Relaxed structures: ZnLuAlTe4

In ZnLuAlTe4, every Te atom was replaced by S or Se. Each began in the structure of ZnLuAlTe4, and the atoms and the lattice relaxed within its symmetry.

ZnLuAlTe4 (I-4), relaxed in PBEsol (GPAW):
{"group": "I-4", "cell": {"a": 6.388, "c": 11.41}, "sites": [["Al", "2d", 0, 0.5, 0.75], ["Lu", "2b", 0, 0, 0.5], ["Te", "8g", 0.2285, 0.2372, 0.1389], ["Zn", "2a", 0, 0, 0]]}

ZnLuAlTe4 (I-4), relaxed in LDA (VASP):
{"group": "I-4", "cell": {"a": 6.314, "c": 11.364}, "sites": [["Al", "2d", 0, 0.5, 0.75], ["Lu", "2b", 0, 0, 0.5], ["Te", "8g", 0.2263, 0.2392, 0.1391], ["Zn", "2a", 0, 0, 0]]}

ZnLuAlTe4 (I-4), relaxed in BEEF-vdW (VASP):
{"group": "I-4", "cell": {"a": 6.527, "c": 11.89}, "sites": [["Al", "2d", 0, 0.5, 0.75], ["Lu", "2b", 0, 0, 0.5], ["Te", "8g", 0.2342, 0.7634, 0.8626], ["Zn", "2a", 0, 0, 0]]}

ZnLuAlTe4 (I-4), relaxed in HSE06 (VASP):
{"group": "I-4", "cell": {"a": 6.508, "c": 11.681}, "sites": [["Al", "2d", 0, 0.5, 0.75], ["Lu", "2b", 0, 0, 0.5], ["Te", "8g", 0.2294, 0.7618, 0.8636], ["Zn", "2a", 0, 0, 0]]}

ZnLuAlTe4 (I-4), relaxed in AM05 (SIESTA):
{"group": "I-4", "cell": {"a": 6.371, "c": 11.561}, "sites": [["Al", "2d", 0, 0.5, 0.75], ["Lu", "2b", 0, 0, 0.5], ["Te", "8g", 0.2284, 0.2393, 0.1393], ["Zn", "2a", 0, 0, 0]]}

ZnLuAlS4 (I-4), relaxed in LDA (VASP):
{"group": "I-4", "cell": {"a": 6.123, "c": 7.369}, "sites": [["Al", "2d", 0, 0.5, 0.75], ["Lu", "2b", 0, 0, 0.5], ["S", "8g", 0.2217, 0.7691, 0.8417], ["Zn", "2a", 0, 0, 0]]}

ZnLuAlSe4 (I-4), relaxed in BEEF-vdW (VASP):
{"group": "I-4", "cell": {"a": 6.108, "c": 10.767}, "sites": [["Al", "2d", 0, 0.5, 0.75], ["Lu", "2b", 0, 0, 0.5], ["Se", "8g", 0.2279, 0.7558, 0.8629], ["Zn", "2a", 0, 0, 0]]}

ZnLuAlSe4 (I-4), relaxed in r2SCAN (GPAW):
{"group": "I-4", "cell": {"a": 6.046, "c": 10.503}, "sites": [["Al", "2d", 0, 0.5, 0.75], ["Lu", "2b", 0, 0, 0.5], ["Se", "8g", 0.226, 0.7576, 0.864], ["Zn", "2a", 0, 0, 0]]}

ZnLuAlSe4 (I-4), relaxed in HSE06 (VASP):
{"group": "I-4", "cell": {"a": 6.098, "c": 10.506}, "sites": [["Al", "2d", 0, 0.5, 0.75], ["Lu", "2b", 0, 0, 0.5], ["Se", "8g", 0.2236, 0.7546, 0.8637], ["Zn", "2a", 0, 0, 0]]}

ZnLuAlSe4 (I-4), relaxed in AM05 (SIESTA):
{"group": "I-4", "cell": {"a": 6.014, "c": 10.35}, "sites": [["Al", "2d", 0, 0.5, 0.75], ["Lu", "2b", 0, 0, 0.5], ["Se", "8g", 0.2332, 0.7639, 0.8602], ["Zn", "2a", 0, 0, 0]]}
